Relaxed point defects in Hf13Mo3N16 (P3m1)

Each is one defect in a periodic cell, named by the atoms that it adds and removes. Nearby atoms may have rearranged, and its site needn't be the most stable one. Unless it was free, the lattice is the bulk crystal's, which may come from another functional.

One N vacancy (Hf39Mo9N47), relaxed in r2SCAN:
95
Lattice="0 0 10.6922 9.3912 5.422 0 -9.3912 5.422 0" pbc="T T T"
Hf -3.126 5.419 0.012
Hf 3.13 5.427 0.012
Hf 9.387 5.419 0.012
Mo 1.702 2.632 0.185
Mo 4.559 2.632 0.185
Mo -6.261 5.58 0.185
N -0.064 1.816 1.236
N -4.671 4.458 1.236
N -1.551 4.51 1.239
N 7.812 4.51 1.239
N 1.525 4.57 1.236
N 4.735 4.57 1.236
N -3.066 7.238 1.236
N 3.13 7.245 1.239
N 1.541 9.88 1.236
N -3.13 1.807 1.405
N 0 7.229 1.405
Hf -6.261 3.616 2.545
Hf 0.001 3.614 2.545
Hf 6.26 3.614 2.545
Hf 1.531 0.884 2.61
Hf 3.13 3.654 2.61
Hf -4.662 6.306 2.61
Hf -3.128 3.632 2.684
Hf -1.579 6.315 2.684
Hf 1.581 6.319 2.684
Hf 4.679 6.319 2.684
Hf 7.84 6.315 2.684
Hf -0.002 9.054 2.684
N 3.13 1.807 3.985
N -3.13 1.807 4.084
N 0.022 1.829 4.054
N -7.796 4.527 4.054
N -4.725 4.527 4.054
N -1.562 4.516 4.062
N 1.558 4.488 4.054
N 4.703 4.488 4.054
N 7.822 4.516 4.062
N 0 7.229 4.084
N 3.13 7.234 4.062
N -3.153 7.251 4.054
Hf -4.698 2.712 5.347
Hf -1.563 2.713 5.347
Hf 0 5.419 5.347
Hf 6.261 5.419 5.347
Hf -1.568 8.135 5.347
Hf 1.568 8.134 5.347
Hf -0.001 0 5.355
Hf 1.566 2.711 5.368
Hf 4.695 2.711 5.368
Hf -6.261 5.423 5.368
Hf -3.13 5.422 5.355
Hf 3.13 5.423 5.355
N -1.558 0.907 6.616
N 1.563 0.902 6.633
N -3.137 3.62 6.616
N -0.004 3.617 6.646
N 3.13 3.617 6.633
N 6.265 3.617 6.646
N -4.693 6.324 6.633
N -1.573 6.329 6.616
N 1.566 6.318 6.616
N 4.695 6.318 6.616
N 0.007 9.042 6.616
N 3.13 9.032 6.646
Hf 0.017 1.827 8.049
Hf -7.8 4.523 8.049
Hf -4.721 4.523 8.049
Hf -1.559 4.515 8.031
Hf 1.556 4.494 8.049
Hf 4.705 4.494 8.049
Hf 7.82 4.515 8.031
Hf -3.147 7.249 8.049
Hf 3.13 7.236 8.031
Hf -3.13 1.807 8.073
Hf 3.13 1.807 8.096
Hf 0 7.229 8.073
N -1.542 0.902 9.351
N -3.14 3.636 9.351
N -1.588 6.324 9.351
N 1.578 6.307 9.351
N 4.682 6.307 9.351
N 0.01 9.058 9.351
N 1.605 0.927 9.475
N -0.027 3.63 9.503
N 3.13 3.569 9.475
N 6.288 3.63 9.503
N -4.735 6.349 9.475
N 3.13 9.005 9.503
Mo -1.746 2.615 10.67
Mo -0.007 5.627 10.67
Mo 6.268 5.627 10.67
Mo -1.384 8.037 10.67
Mo 1.391 8.024 10.67
Mo 4.869 8.024 10.67
